Relaxed structures from a DFT study of these cases:
- a single Mo adatom on bare NiSi(010), in the setting Pnma, whose b is the shortest axis
- a 2-atom Mo cluster on bare NiSi(010), in the setting Pnma, whose b is the shortest axis
- a 3-atom Mo cluster on bare NiSi(010), in the setting Pnma, whose b is the shortest axis

They can include metastable forms and reference structures, such as a clean host or a free molecule. Learned potentials proposed many of the starting structures, and made any amorphous part.

A slab (MoNi40Si40, net moment 0.9 μB), relaxed in r2SCAN+rVV10 with the first 32 atoms held:
81
Lattice="10.1792 0 0 0 11.0949 0 0 0 25.1" pbc="T T F"
Si 4.181 0.468 2
Si 9.271 0.468 2
Si 1.636 2.305 2
Si 6.726 2.305 2
Ni 5.048 3.819 2
Ni 10.138 3.819 2
Ni 2.504 4.502 2
Ni 7.593 4.502 2
Si 4.181 6.016 2
Si 9.271 6.016 2
Si 1.636 7.853 2
Si 6.726 7.853 2
Ni 5.048 9.367 2
Ni 10.138 9.367 2
Ni 2.504 10.049 2
Ni 7.593 10.049 2
Ni 2.586 1.046 3.674
Ni 7.676 1.046 3.674
Ni 0.041 1.728 3.674
Ni 5.131 1.728 3.674
Si 3.453 3.242 3.674
Si 8.543 3.242 3.674
Si 0.908 5.079 3.674
Si 5.998 5.079 3.674
Ni 2.586 6.593 3.674
Ni 7.676 6.593 3.674
Ni 0.041 7.276 3.674
Ni 5.131 7.276 3.674
Si 3.453 8.79 3.674
Si 8.543 8.79 3.674
Si 0.908 10.627 3.674
Si 5.998 10.627 3.674
Si 4.176 0.291 5.212
Si 9.268 0.32 5.198
Si 1.637 2.446 5.199
Si 6.726 2.459 5.213
Ni 10.109 3.889 5.324
Ni 5.026 3.928 5.383
Ni 2.497 4.568 5.363
Ni 7.568 4.595 5.366
Si 4.152 6.132 5.44
Si 9.262 6.072 5.369
Si 1.605 7.748 5.425
Si 6.714 7.756 5.446
Ni 5.023 9.273 5.401
Ni 10.115 9.291 5.35
Ni 2.456 9.94 5.372
Ni 7.571 9.947 5.387
Ni 2.573 1.044 6.646
Ni 0.044 1.715 6.633
Ni 5.13 1.703 6.649
Ni 7.688 1.076 6.672
Si 3.42 3.144 6.919
Si 8.535 3.194 6.914
Si 0.846 10.694 6.95
Si 6.013 10.686 6.948
Si 0.896 5 7.128
Ni 0.018 7.143 7.102
Si 6.07 5.05 7.184
Ni 2.535 6.629 7.227
Ni 7.672 6.622 7.22
Si 3.326 8.819 7.246
Si 8.771 9.025 7.212
Ni 5.066 7.264 7.267
Ni 10.101 3.404 8.536
Ni 5.026 3.454 8.476
Ni 4.946 9.667 8.548
Si 4.271 0.797 8.579
Si 1.702 1.907 8.596
Si 6.735 1.909 8.613
Ni 7.553 4.127 8.625
Ni 2.412 4.158 8.564
Si 4.104 5.593 8.589
Ni 2.422 10.494 8.561
Ni 7.588 10.534 8.597
Si 9.246 1.157 8.671
Si 6.651 8.245 8.73
Si 9.312 5.59 8.795
Si 1.249 8.346 8.806
Ni 10.067 10.171 8.9
Mo 8.956 7.918 9.343

A slab (MoNi40Si40, net moment 0.9 μB), relaxed in r2SCAN+rVV10 with the first 32 atoms held:
81
Lattice="10.1792 0 0 0 11.0949 0 0 0 25.1" pbc="T T F"
Si 4.181 0.468 2
Si 9.271 0.468 2
Si 1.636 2.305 2
Si 6.726 2.305 2
Ni 5.048 3.819 2
Ni 10.138 3.819 2
Ni 2.504 4.502 2
Ni 7.593 4.502 2
Si 4.181 6.016 2
Si 9.271 6.016 2
Si 1.636 7.853 2
Si 6.726 7.853 2
Ni 5.048 9.367 2
Ni 10.138 9.367 2
Ni 2.504 10.049 2
Ni 7.593 10.049 2
Ni 2.586 1.046 3.674
Ni 7.676 1.046 3.674
Ni 0.041 1.728 3.674
Ni 5.131 1.728 3.674
Si 3.453 3.242 3.674
Si 8.543 3.242 3.674
Si 0.908 5.079 3.674
Si 5.998 5.079 3.674
Ni 2.586 6.593 3.674
Ni 7.676 6.593 3.674
Ni 0.041 7.276 3.674
Ni 5.131 7.276 3.674
Si 3.453 8.79 3.674
Si 8.543 8.79 3.674
Si 0.908 10.627 3.674
Si 5.998 10.627 3.674
Si 9.266 5.839 5.212
Si 4.178 5.867 5.198
Si 1.636 8.006 5.213
Si 6.728 7.993 5.199
Ni 5.027 3.743 5.35
Ni 5.019 9.436 5.323
Si 4.172 0.523 5.367
Si 9.242 0.584 5.441
Si 1.625 2.209 5.446
Si 6.695 2.201 5.425
Ni 10.113 3.725 5.401
Ni 2.482 4.4 5.386
Ni 7.546 4.393 5.372
Ni 10.115 9.475 5.382
Ni 2.478 10.142 5.366
Ni 7.586 10.116 5.363
Ni 7.662 6.591 6.646
Ni 0.041 7.25 6.649
Ni 5.134 7.263 6.63
Ni 2.598 6.623 6.672
Si 0.922 5.139 6.946
Si 5.935 5.147 6.949
Si 3.445 8.741 6.914
Si 8.51 8.692 6.918
Ni 5.106 1.595 7.099
Si 5.986 10.546 7.127
Ni 2.583 1.074 7.22
Ni 7.623 1.083 7.23
Si 8.417 3.272 7.244
Si 3.675 3.471 7.208
Si 0.978 10.597 7.183
Ni 10.157 1.716 7.267
Ni 10.036 4.119 8.548
Ni 5.012 8.948 8.535
Ni 10.116 9.001 8.477
Si 9.195 0.047 8.591
Ni 7.511 4.945 8.56
Ni 2.499 4.979 8.592
Si 9.361 6.345 8.579
Si 1.648 7.459 8.612
Si 6.797 7.457 8.595
Ni 2.463 9.676 8.623
Ni 7.502 9.707 8.563
Si 1.562 2.696 8.732
Si 4.16 6.695 8.665
Si 4.225 0.039 8.792
Si 6.342 2.79 8.803
Ni 4.979 4.614 8.898
Mo 3.868 2.365 9.344

A slab (MoNi40Si40), relaxed in RPBE with the first 32 atoms held:
81
Lattice="10.1792 0 0 0 11.0949 0 0 0 25.1" pbc="T T F"
Si 4.181 0.468 2
Si 9.271 0.468 2
Si 1.636 2.305 2
Si 6.726 2.305 2
Ni 5.048 3.819 2
Ni 10.138 3.819 2
Ni 2.504 4.502 2
Ni 7.593 4.502 2
Si 4.181 6.016 2
Si 9.271 6.016 2
Si 1.636 7.853 2
Si 6.726 7.853 2
Ni 5.048 9.367 2
Ni 10.138 9.367 2
Ni 2.504 10.049 2
Ni 7.593 10.049 2
Ni 2.586 1.046 3.674
Ni 7.676 1.046 3.674
Ni 0.041 1.728 3.674
Ni 5.131 1.728 3.674
Si 3.453 3.242 3.674
Si 8.543 3.242 3.674
Si 0.908 5.079 3.674
Si 5.998 5.079 3.674
Ni 2.586 6.593 3.674
Ni 7.676 6.593 3.674
Ni 0.041 7.276 3.674
Ni 5.131 7.276 3.674
Si 3.453 8.79 3.674
Si 8.543 8.79 3.674
Si 0.908 10.627 3.674
Si 5.998 10.627 3.674
Si 4.186 5.926 5.306
Si 9.281 5.895 5.312
Si 6.732 7.938 5.306
Si 1.644 7.952 5.315
Si 4.176 0.554 5.443
Ni 5.017 3.74 5.427
Ni 7.557 4.402 5.426
Ni 5.022 9.431 5.398
Ni 10.112 9.467 5.431
Ni 2.47 10.14 5.437
Ni 7.577 10.119 5.42
Si 9.251 0.615 5.527
Si 1.637 2.171 5.533
Si 6.704 2.167 5.508
Ni 10.111 3.723 5.464
Ni 2.483 4.399 5.46
Ni 2.614 6.627 6.881
Ni 7.694 6.599 6.852
Ni 0.057 7.255 6.856
Ni 5.159 7.253 6.861
Si 0.927 5.093 7.097
Si 5.973 5.089 7.081
Si 3.46 8.791 7.068
Si 8.523 8.762 7.069
Ni 5.113 1.585 7.23
Si 0.948 10.526 7.314
Si 6.006 10.493 7.266
Ni 2.578 1.059 7.369
Ni 7.631 1.107 7.396
Ni 10.162 1.712 7.414
Si 8.435 3.34 7.361
Si 3.659 3.5 7.354
Si 9.223 0.081 8.839
Ni 10.03 4.146 8.798
Ni 7.52 4.962 8.823
Ni 5.016 8.947 8.806
Ni 10.085 8.97 8.78
Ni 2.453 9.676 8.849
Ni 7.509 9.712 8.816
Si 1.544 2.663 8.942
Ni 2.469 4.99 8.866
Si 9.382 6.401 8.866
Si 4.144 6.728 8.949
Si 1.659 7.441 8.885
Si 6.837 7.446 8.869
Si 4.254 0.05 8.989
Si 6.373 2.756 8.966
Ni 5.003 4.641 9.106
Mo 3.88 2.383 9.507

A slab (Mo2Ni40Si40), relaxed in r2SCAN+rVV10 with the first 32 atoms held:
82
Lattice="10.1792 0 0 0 11.0949 0 0 0 25.1" pbc="T T F"
Si 4.181 0.468 2
Si 9.271 0.468 2
Si 1.636 2.305 2
Si 6.726 2.305 2
Ni 5.048 3.819 2
Ni 10.138 3.819 2
Ni 2.504 4.502 2
Ni 7.593 4.502 2
Si 4.181 6.016 2
Si 9.271 6.016 2
Si 1.636 7.853 2
Si 6.726 7.853 2
Ni 5.048 9.367 2
Ni 10.138 9.367 2
Ni 2.504 10.049 2
Ni 7.593 10.049 2
Ni 2.586 1.046 3.674
Ni 7.676 1.046 3.674
Ni 0.041 1.728 3.674
Ni 5.131 1.728 3.674
Si 3.453 3.242 3.674
Si 8.543 3.242 3.674
Si 0.908 5.079 3.674
Si 5.998 5.079 3.674
Ni 2.586 6.593 3.674
Ni 7.676 6.593 3.674
Ni 0.041 7.276 3.674
Ni 5.131 7.276 3.674
Si 3.453 8.79 3.674
Si 8.543 8.79 3.674
Si 0.908 10.627 3.674
Si 5.998 10.627 3.674
Si 4.121 0.392 5.285
Si 9.271 0.387 5.269
Si 1.644 2.342 5.288
Si 6.725 2.422 5.252
Ni 2.492 4.547 5.291
Ni 10.139 9.31 5.346
Ni 5.037 3.904 5.355
Ni 10.127 3.853 5.353
Ni 7.569 4.567 5.386
Si 9.273 6.043 5.378
Si 4.154 6.104 5.436
Si 1.615 7.759 5.404
Si 6.707 7.767 5.442
Ni 5.025 9.328 5.362
Ni 2.477 9.993 5.387
Ni 7.595 9.954 5.4
Ni 5.116 1.726 6.747
Ni 7.659 1.068 6.767
Ni 0.065 1.691 6.82
Si 8.561 3.194 6.938
Si 3.444 3.279 6.884
Si 0.912 10.663 6.947
Ni 2.605 1.175 7.022
Si 6.004 10.656 6.959
Si 1.091 4.763 7.142
Ni 2.579 6.649 7.128
Ni 0.081 7.081 7.118
Si 5.902 5.077 7.219
Ni 7.675 6.549 7.199
Ni 5.144 7.259 7.17
Si 3.391 8.77 7.164
Si 8.806 8.95 7.176
Ni 4.926 3.526 8.54
Ni 5.006 9.499 8.527
Si 4.342 0.564 8.615
Ni 7.394 4.008 8.606
Ni 2.461 10.303 8.603
Ni 7.63 10.359 8.58
Si 6.516 1.821 8.724
Ni 9.98 3.37 8.733
Si 8.93 1.196 8.778
Ni 2.243 3.345 8.75
Si 6.698 8.091 8.755
Si 3.563 5.302 8.862
Si 1.408 8.271 8.92
Si 1.207 1.286 8.968
Si 8.976 5.504 8.969
Ni 10.162 10.306 8.965
Mo 1.185 5.819 9.256
Mo 9.051 7.912 9.29

A slab (Mo2Ni40Si40), relaxed in RPBE with the first 32 atoms held:
82
Lattice="10.1792 0 0 0 11.0949 0 0 0 25.1" pbc="T T F"
Si 4.181 0.468 2
Si 9.271 0.468 2
Si 1.636 2.305 2
Si 6.726 2.305 2
Ni 5.048 3.819 2
Ni 10.138 3.819 2
Ni 2.504 4.502 2
Ni 7.593 4.502 2
Si 4.181 6.016 2
Si 9.271 6.016 2
Si 1.636 7.853 2
Si 6.726 7.853 2
Ni 5.048 9.367 2
Ni 10.138 9.367 2
Ni 2.504 10.049 2
Ni 7.593 10.049 2
Ni 2.586 1.046 3.674
Ni 7.676 1.046 3.674
Ni 0.041 1.728 3.674
Ni 5.131 1.728 3.674
Si 3.453 3.242 3.674
Si 8.543 3.242 3.674
Si 0.908 5.079 3.674
Si 5.998 5.079 3.674
Ni 2.586 6.593 3.674
Ni 7.676 6.593 3.674
Ni 0.041 7.276 3.674
Ni 5.131 7.276 3.674
Si 3.453 8.79 3.674
Si 8.543 8.79 3.674
Si 0.908 10.627 3.674
Si 5.998 10.627 3.674
Si 6.74 2.376 5.341
Si 4.137 0.431 5.372
Si 9.258 0.436 5.365
Si 1.641 2.307 5.371
Ni 5.047 3.903 5.417
Ni 10.119 3.86 5.42
Ni 2.486 4.553 5.359
Ni 7.565 4.582 5.441
Ni 5.019 9.312 5.441
Ni 10.126 9.308 5.426
Ni 2.478 9.995 5.446
Si 4.175 6.132 5.514
Si 9.279 6.093 5.457
Si 1.618 7.734 5.465
Si 6.704 7.713 5.537
Ni 7.583 9.943 5.476
Ni 5.143 1.724 6.917
Ni 7.671 1.088 6.972
Ni 0.069 1.694 7
Si 3.466 3.319 7.01
Si 8.566 3.259 7.069
Si 0.913 10.626 7.089
Si 6.006 10.613 7.118
Ni 2.611 1.172 7.152
Ni 2.577 6.647 7.228
Si 1.064 4.743 7.262
Ni 7.687 6.552 7.341
Ni 0.086 7.098 7.25
Si 3.399 8.806 7.288
Si 8.776 8.999 7.319
Si 5.969 4.957 7.379
Ni 5.117 7.175 7.399
Si 4.296 0.613 8.838
Ni 4.913 3.481 8.797
Ni 4.977 9.506 8.772
Ni 2.461 10.303 8.826
Ni 2.313 3.371 8.948
Ni 7.432 3.848 8.896
Ni 7.592 10.387 8.863
Si 8.933 1.252 9.033
Si 6.48 1.683 9.036
Ni 10.006 3.392 8.965
Si 3.682 5.445 8.996
Si 6.666 8.047 8.985
Si 1.415 8.259 9.127
Si 1.247 1.311 9.19
Ni 10.16 10.333 9.178
Si 8.947 5.489 9.283
Mo 1.232 5.8 9.404
Mo 9.031 7.913 9.447

A slab (Mo3Ni40Si40, net moment 0.7 μB), relaxed in r2SCAN+rVV10 with the first 32 atoms held:
83
Lattice="10.1792 0 0 0 11.0949 0 0 0 25.1" pbc="T T F"
Si 4.181 0.468 2
Si 9.271 0.468 2
Si 1.636 2.305 2
Si 6.726 2.305 2
Ni 5.048 3.819 2
Ni 10.138 3.819 2
Ni 2.504 4.502 2
Ni 7.593 4.502 2
Si 4.181 6.016 2
Si 9.271 6.016 2
Si 1.636 7.853 2
Si 6.726 7.853 2
Ni 5.048 9.367 2
Ni 10.138 9.367 2
Ni 2.504 10.049 2
Ni 7.593 10.049 2
Ni 2.586 1.046 3.674
Ni 7.676 1.046 3.674
Ni 0.041 1.728 3.674
Ni 5.131 1.728 3.674
Si 3.453 3.242 3.674
Si 8.543 3.242 3.674
Si 0.908 5.079 3.674
Si 5.998 5.079 3.674
Ni 2.586 6.593 3.674
Ni 7.676 6.593 3.674
Ni 0.041 7.276 3.674
Ni 5.131 7.276 3.674
Si 3.453 8.79 3.674
Si 8.543 8.79 3.674
Si 0.908 10.627 3.674
Si 5.998 10.627 3.674
Si 9.253 0.357 5.24
Si 4.155 0.363 5.251
Si 1.622 2.407 5.264
Si 6.695 2.402 5.257
Ni 7.594 4.559 5.332
Ni 5.033 9.301 5.35
Ni 10.131 9.308 5.335
Ni 5.034 3.919 5.404
Ni 10.133 3.892 5.391
Ni 2.482 4.575 5.367
Si 4.165 6.095 5.408
Si 9.328 6.065 5.404
Si 6.714 7.792 5.376
Ni 2.476 9.943 5.381
Ni 7.57 9.963 5.376
Si 1.571 7.723 5.456
Ni 0.023 1.671 6.75
Ni 2.571 1.074 6.784
Ni 7.655 1.061 6.766
Ni 5.11 1.68 6.784
Si 3.438 3.222 6.915
Si 8.513 3.202 6.908
Ni 7.744 6.645 7.026
Si 0.891 10.623 6.957
Si 5.977 10.631 6.951
Ni 5.184 7.191 7.111
Si 6.229 4.904 7.188
Ni 2.616 6.657 7.201
Si 8.772 9.033 7.162
Si 3.672 9.092 7.175
Si 1.109 4.921 7.34
Ni 0.065 7.07 7.256
Ni 10.074 3.441 8.553
Ni 5.029 3.504 8.589
Ni 2.414 10.416 8.666
Ni 7.508 10.419 8.664
Si 1.18 1.429 8.813
Si 8.803 1.398 8.826
Si 6.287 1.467 8.814
Si 9.009 5.47 8.816
Si 3.7 1.452 8.861
Ni 2.468 3.507 8.859
Ni 7.542 3.545 8.905
Si 3.943 5.503 8.943
Ni 10.025 10.463 8.931
Ni 4.903 10.571 8.943
Si 1.089 8.397 9.072
Mo 6.44 6.201 9.241
Mo 3.67 7.94 9.209
Mo 8.56 7.902 9.217
Si 6.093 8.647 9.315

A slab (Mo3Ni40Si40), relaxed in r2SCAN+rVV10 with the first 32 atoms held:
83
Lattice="10.1792 0 0 0 11.0949 0 0 0 25.1" pbc="T T F"
Si 4.181 0.468 2
Si 9.271 0.468 2
Si 1.636 2.305 2
Si 6.726 2.305 2
Ni 5.048 3.819 2
Ni 10.138 3.819 2
Ni 2.504 4.502 2
Ni 7.593 4.502 2
Si 4.181 6.016 2
Si 9.271 6.016 2
Si 1.636 7.853 2
Si 6.726 7.853 2
Ni 5.048 9.367 2
Ni 10.138 9.367 2
Ni 2.504 10.049 2
Ni 7.593 10.049 2
Ni 2.586 1.046 3.674
Ni 7.676 1.046 3.674
Ni 0.041 1.728 3.674
Ni 5.131 1.728 3.674
Si 3.453 3.242 3.674
Si 8.543 3.242 3.674
Si 0.908 5.079 3.674
Si 5.998 5.079 3.674
Ni 2.586 6.593 3.674
Ni 7.676 6.593 3.674
Ni 0.041 7.276 3.674
Ni 5.131 7.276 3.674
Si 3.453 8.79 3.674
Si 8.543 8.79 3.674
Si 0.908 10.627 3.674
Si 5.998 10.627 3.674
Si 9.268 5.878 5.23
Si 1.65 7.971 5.245
Si 6.685 7.981 5.233
Ni 5.041 3.762 5.333
Si 4.186 5.935 5.262
Si 4.156 0.565 5.396
Si 6.756 2.24 5.394
Si 1.614 2.262 5.378
Ni 10.102 3.737 5.377
Ni 2.49 4.44 5.353
Ni 7.564 4.407 5.39
Ni 4.997 9.455 5.37
Ni 10.132 9.467 5.397
Ni 2.496 10.121 5.369
Ni 7.571 10.108 5.366
Si 9.252 0.56 5.453
Ni 7.652 6.596 6.664
Ni 0.045 7.246 6.717
Ni 2.607 6.636 6.763
Ni 5.14 7.245 6.836
Si 0.92 5.126 6.902
Si 5.936 5.102 6.95
Ni 5.188 1.743 7.045
Si 8.544 8.734 6.954
Si 3.457 8.778 7.002
Ni 2.582 1.199 7.083
Si 5.948 10.573 7.11
Ni 7.683 1.082 7.189
Ni 0.002 1.738 7.242
Si 3.576 3.425 7.154
Si 1.159 10.379 7.206
Si 8.496 3.287 7.26
Ni 7.497 4.898 8.548
Ni 10.036 4.316 8.639
Ni 2.425 4.87 8.614
Si 6.828 7.577 8.586
Ni 10.13 8.938 8.614
Ni 7.518 9.789 8.607
Si 9.104 6.514 8.654
Ni 5.03 8.988 8.717
Si 9.171 0.155 8.836
Si 1.497 2.734 8.822
Ni 4.858 4.555 8.833
Si 3.887 6.802 8.827
Si 1.319 6.955 8.791
Ni 2.463 8.899 9.015
Si 6.469 2.944 9.084
Mo 1.382 0.343 9.298
Mo 5.859 0.584 9.3
Mo 3.907 2.036 9.254
Si 3.7 10.634 9.711

A slab (Mo3Ni40Si40, net moment 0.8 μB), relaxed in r2SCAN+rVV10 with the first 32 atoms held:
83
Lattice="10.1792 0 0 0 11.0949 0 0 0 25.1" pbc="T T F"
Si 4.181 0.468 2
Si 9.271 0.468 2
Si 1.636 2.305 2
Si 6.726 2.305 2
Ni 5.048 3.819 2
Ni 10.138 3.819 2
Ni 2.504 4.502 2
Ni 7.593 4.502 2
Si 4.181 6.016 2
Si 9.271 6.016 2
Si 1.636 7.853 2
Si 6.726 7.853 2
Ni 5.048 9.367 2
Ni 10.138 9.367 2
Ni 2.504 10.049 2
Ni 7.593 10.049 2
Ni 2.586 1.046 3.674
Ni 7.676 1.046 3.674
Ni 0.041 1.728 3.674
Ni 5.131 1.728 3.674
Si 3.453 3.242 3.674
Si 8.543 3.242 3.674
Si 0.908 5.079 3.674
Si 5.998 5.079 3.674
Ni 2.586 6.593 3.674
Ni 7.676 6.593 3.674
Ni 0.041 7.276 3.674
Ni 5.131 7.276 3.674
Si 3.453 8.79 3.674
Si 8.543 8.79 3.674
Si 0.908 10.627 3.674
Si 5.998 10.627 3.674
Si 1.618 2.418 5.245
Si 4.168 0.366 5.267
Si 9.239 0.373 5.261
Si 6.704 2.408 5.253
Ni 2.497 4.566 5.345
Ni 10.138 9.307 5.337
Ni 5.026 3.924 5.384
Ni 10.12 3.913 5.389
Ni 7.582 4.568 5.356
Si 9.253 6.089 5.381
Si 1.685 7.8 5.397
Si 6.704 7.767 5.411
Ni 5.027 9.291 5.369
Ni 7.58 9.948 5.398
Ni 2.5 9.972 5.397
Si 4.13 6.138 5.453
Ni 2.57 1.099 6.75
Ni 7.66 1.095 6.787
Ni 0.022 1.709 6.768
Ni 5.122 1.695 6.786
Si 5.993 10.646 6.911
Si 0.881 10.662 6.915
Si 3.447 3.243 6.957
Si 8.528 3.239 6.958
Ni 0.111 7.229 7.031
Ni 7.715 6.693 7.118
Si 1.147 4.822 7.197
Si 6.226 4.776 7.19
Ni 2.603 6.771 7.232
Ni 5.135 7.203 7.22
Si 8.761 8.959 7.191
Si 3.633 8.944 7.34
Ni 2.446 10.443 8.568
Ni 7.574 10.359 8.59
Ni 4.977 3.443 8.668
Ni 10.068 3.428 8.672
Si 8.843 1.287 8.815
Si 1.183 1.384 8.824
Si 3.734 1.352 8.814
Si 1.409 8.412 8.848
Ni 5.015 10.347 8.846
Si 6.25 1.304 8.868
Ni 2.41 3.441 8.923
Si 6.494 8.351 8.914
Ni 10.089 10.292 8.906
Ni 7.458 3.269 8.952
Si 3.717 5.496 8.993
Mo 6.261 5.924 9.235
Mo 0.864 6.016 9.241
Mo 9.013 7.63 9.251
Si 8.649 5.165 9.364

A slab (Mo3Ni40Si40, net moment 0.9 μB), relaxed in r2SCAN+rVV10 with the first 32 atoms held:
83
Lattice="10.1792 0 0 0 11.0949 0 0 0 25.1" pbc="T T F"
Si 4.181 0.468 2
Si 9.271 0.468 2
Si 1.636 2.305 2
Si 6.726 2.305 2
Ni 5.048 3.819 2
Ni 10.138 3.819 2
Ni 2.504 4.502 2
Ni 7.593 4.502 2
Si 4.181 6.016 2
Si 9.271 6.016 2
Si 1.636 7.853 2
Si 6.726 7.853 2
Ni 5.048 9.367 2
Ni 10.138 9.367 2
Ni 2.504 10.049 2
Ni 7.593 10.049 2
Ni 2.586 1.046 3.674
Ni 7.676 1.046 3.674
Ni 0.041 1.728 3.674
Ni 5.131 1.728 3.674
Si 3.453 3.242 3.674
Si 8.543 3.242 3.674
Si 0.908 5.079 3.674
Si 5.998 5.079 3.674
Ni 2.586 6.593 3.674
Ni 7.676 6.593 3.674
Ni 0.041 7.276 3.674
Ni 5.131 7.276 3.674
Si 3.453 8.79 3.674
Si 8.543 8.79 3.674
Si 0.908 10.627 3.674
Si 5.998 10.627 3.674
Si 9.251 0.358 5.246
Si 4.157 0.368 5.255
Si 1.624 2.407 5.267
Si 6.696 2.4 5.259
Ni 7.594 4.561 5.335
Ni 10.13 9.304 5.344
Ni 5.035 3.919 5.395
Ni 10.135 3.894 5.395
Ni 2.482 4.577 5.368
Si 4.16 6.099 5.41
Si 9.321 6.066 5.396
Si 6.71 7.783 5.379
Ni 5.037 9.303 5.353
Ni 2.48 9.945 5.384
Ni 7.575 9.955 5.392
Si 1.583 7.731 5.452
Ni 2.575 1.08 6.79
Ni 7.655 1.065 6.772
Ni 0.025 1.675 6.751
Ni 5.114 1.683 6.785
Si 3.449 3.226 6.912
Si 8.515 3.206 6.913
Ni 7.746 6.636 7.028
Si 0.9 10.626 6.957
Si 5.978 10.632 6.958
Ni 5.178 7.184 7.11
Si 6.214 4.904 7.184
Ni 2.598 6.662 7.21
Ni 0.062 7.092 7.228
Si 8.789 9.043 7.198
Si 3.68 9.09 7.186
Si 1.091 4.92 7.34
Ni 10.077 3.426 8.567
Ni 5.028 3.504 8.597
Ni 2.429 10.417 8.665
Ni 7.518 10.43 8.667
Si 1.183 1.413 8.819
Si 8.813 1.386 8.826
Si 6.291 1.474 8.818
Si 9.032 5.448 8.848
Si 3.704 1.458 8.866
Ni 2.467 3.503 8.851
Ni 7.539 3.557 8.907
Si 3.926 5.495 8.939
Ni 10.041 10.428 8.926
Si 1.153 8.373 9.002
Ni 4.909 10.584 8.954
Mo 6.449 6.215 9.241
Mo 8.5 7.843 9.236
Mo 3.704 7.927 9.225
Si 6.097 8.681 9.348

A slab (Mo3Ni40Si40), relaxed in RPBE with the first 32 atoms held:
83
Lattice="10.1792 0 0 0 11.0949 0 0 0 25.1" pbc="T T F"
Si 4.181 0.468 2
Si 9.271 0.468 2
Si 1.636 2.305 2
Si 6.726 2.305 2
Ni 5.048 3.819 2
Ni 10.138 3.819 2
Ni 2.504 4.502 2
Ni 7.593 4.502 2
Si 4.181 6.016 2
Si 9.271 6.016 2
Si 1.636 7.853 2
Si 6.726 7.853 2
Ni 5.048 9.367 2
Ni 10.138 9.367 2
Ni 2.504 10.049 2
Ni 7.593 10.049 2
Ni 2.586 1.046 3.674
Ni 7.676 1.046 3.674
Ni 0.041 1.728 3.674
Ni 5.131 1.728 3.674
Si 3.453 3.242 3.674
Si 8.543 3.242 3.674
Si 0.908 5.079 3.674
Si 5.998 5.079 3.674
Ni 2.586 6.593 3.674
Ni 7.676 6.593 3.674
Ni 0.041 7.276 3.674
Ni 5.131 7.276 3.674
Si 3.453 8.79 3.674
Si 8.543 8.79 3.674
Si 0.908 10.627 3.674
Si 5.998 10.627 3.674
Si 1.621 2.347 5.348
Si 4.168 0.42 5.367
Si 9.244 0.433 5.359
Si 6.702 2.357 5.352
Ni 10.12 3.897 5.442
Ni 2.489 4.555 5.414
Ni 7.576 4.575 5.429
Ni 5.017 9.29 5.448
Ni 10.133 9.311 5.416
Ni 5.023 3.932 5.453
Si 9.282 6.125 5.465
Si 4.127 6.181 5.526
Si 6.721 7.737 5.484
Si 1.678 7.758 5.488
Ni 2.496 9.976 5.458
Ni 7.575 9.961 5.452
Ni 2.585 1.108 6.968
Ni 7.668 1.103 6.986
Ni 0.033 1.695 6.982
Ni 5.132 1.696 6.986
Si 3.451 3.293 7.112
Si 8.538 3.285 7.102
Si 0.9 10.61 7.075
Si 6.002 10.602 7.071
Ni 7.747 6.674 7.244
Ni 0.108 7.214 7.212
Si 6.201 4.772 7.308
Si 1.095 4.853 7.269
Ni 5.178 7.203 7.33
Si 8.738 9.02 7.295
Ni 2.637 6.812 7.367
Si 3.651 9 7.469
Ni 2.426 10.403 8.824
Ni 4.965 3.495 8.903
Ni 10.069 3.483 8.891
Ni 7.567 10.374 8.871
Si 1.175 1.397 9.096
Si 3.731 1.373 9.098
Si 6.264 1.367 9.107
Si 8.826 1.35 9.083
Si 1.276 8.382 9.113
Ni 4.993 10.411 9.072
Ni 10.073 10.396 9.145
Ni 2.41 3.417 9.152
Ni 7.481 3.371 9.165
Si 6.355 8.416 9.237
Si 3.65 5.565 9.297
Mo 1.061 5.912 9.393
Mo 6.219 5.96 9.377
Mo 8.863 7.832 9.4
Si 8.708 5.358 9.501
